Relaxed surfaces of Pb4H2CO4Br6 (P21/m)

Miller indices refer to the conventional cell with roughly a = 4.3 Å, b = 9.5 Å, c = 17.1 Å, beta = 91.7°. A slab's termination, or an adsorbate's site, needn't be the most stable one. Unless it was free, the lattice is the bulk crystal's, which may come from another functional.

A (012) slab (36 Br, 6 C, 12 H, 24 O and 24 Pb atoms), relaxed in r2SCAN+rVV10 with the first 46 atoms held:
102
Lattice="4.2773 0 0 0.243 25.7559 0 0 0 33.9839" pbc="T T F"
H 3.004 1.356 12.936
O 3.048 2.328 13
O 0.902 9.974 13.349
H 1.03 7.18 13.616
Pb 2.97 11.427 13.598
Br 3.203 14.674 13.589
H 3.004 2.489 13.961
Br 1.075 20.751 13.989
Pb 1.308 23.998 13.98
O 3.375 25.451 14.228
O 0.986 7.341 14.577
H 1.03 8.313 14.641
Br 0.965 4.016 15.065
C 3.641 0.309 15.234
Br 1.071 17.058 15.278
Pb 3.183 19.373 15.513
O 3.132 1.37 15.743
O 0.745 25.642 15.701
Br 0.901 12.659 15.817
Pb 3.093 6.162 15.881
Br 3.069 9.565 16.049
Br 3.206 22.671 16.191
Pb 2.97 14.991 16.821
Pb 1.064 1.764 17.163
Br 1.071 19.839 17.793
Br 0.965 7.189 17.935
Pb 0.941 10.592 18.103
Br 3.133 4.095 18.167
O 0.902 15.384 18.241
O 3.532 16.868 18.283
Pb 1.094 23.137 18.471
Br 3.206 25.452 18.706
C 0.393 16.446 18.75
Br 3.069 12.738 18.919
H 3.004 8.441 19.343
O 3.048 9.413 19.407
O 0.902 17.059 19.756
H 1.03 14.265 20.023
Pb 2.97 18.512 20.004
Br 3.203 21.759 19.995
Br 0.832 2.08 20.395
Pb 1.064 5.328 20.386
H 3.004 9.574 20.367
O 3.132 6.78 20.635
O 0.986 14.426 20.984
H 1.03 15.398 21.048
H 0.972 0.359 7.175
Br 1.074 13.432 7.376
Pb 1.365 16.708 7.907
O 3.329 18.178 7.877
O 0.974 0.316 8.137
H 1.023 1.239 8.438
Br 1.227 22.782 8.601
Br 1.092 9.858 8.741
C 3.853 18.855 8.826
Pb 3.066 12.086 9.112
O 0.732 18.446 9.308
O 3.375 19.93 9.312
Br 0.888 5.732 9.414
Br 3.065 2.487 9.609
Pb 3.354 24.792 9.64
Br 3.224 15.517 9.777
Pb 3.009 7.802 10.417
Pb 1.287 20.508 10.594
Br 1.078 12.761 11.334
Pb 0.942 3.623 11.509
Br 0.971 0.058 11.554
O 0.887 8.301 11.838
Br 3.382 22.71 11.772
O 3.532 9.805 11.87
Pb 1.087 16.144 12.25
C 0.386 9.366 12.338
Br 3.196 18.379 12.319
Br 3.065 5.692 12.551
Br 0.969 11.062 21.433
C 3.648 7.388 21.646
Pb 2.948 0.61 21.734
Br 1.081 24.132 21.665
O 0.502 6.95 22.114
O 3.147 8.453 22.146
Br 0.895 19.8 22.212
Br 3.063 16.696 22.43
Pb 3.092 13.131 22.475
Br 2.956 3.993 22.65
Pb 2.991 22.003 23.39
Pb 1.026 8.952 23.567
Br 0.81 1.237 24.207
Pb 0.923 17.718 24.344
Br 0.969 14.267 24.375
Br 3.146 11.022 24.57
O 0.902 22.58 24.672
O 3.545 24.064 24.676
Pb 0.968 4.668 24.872
Br 2.942 6.896 25.243
C 0.425 23.655 25.158
Br 3.05 19.728 25.383
H 3.011 15.515 25.546
O 3.06 16.438 25.847
Pb 2.67 0.046 26.077
O 0.948 24.332 26.107
Br 2.96 3.322 26.608
H 3.063 16.395 26.809
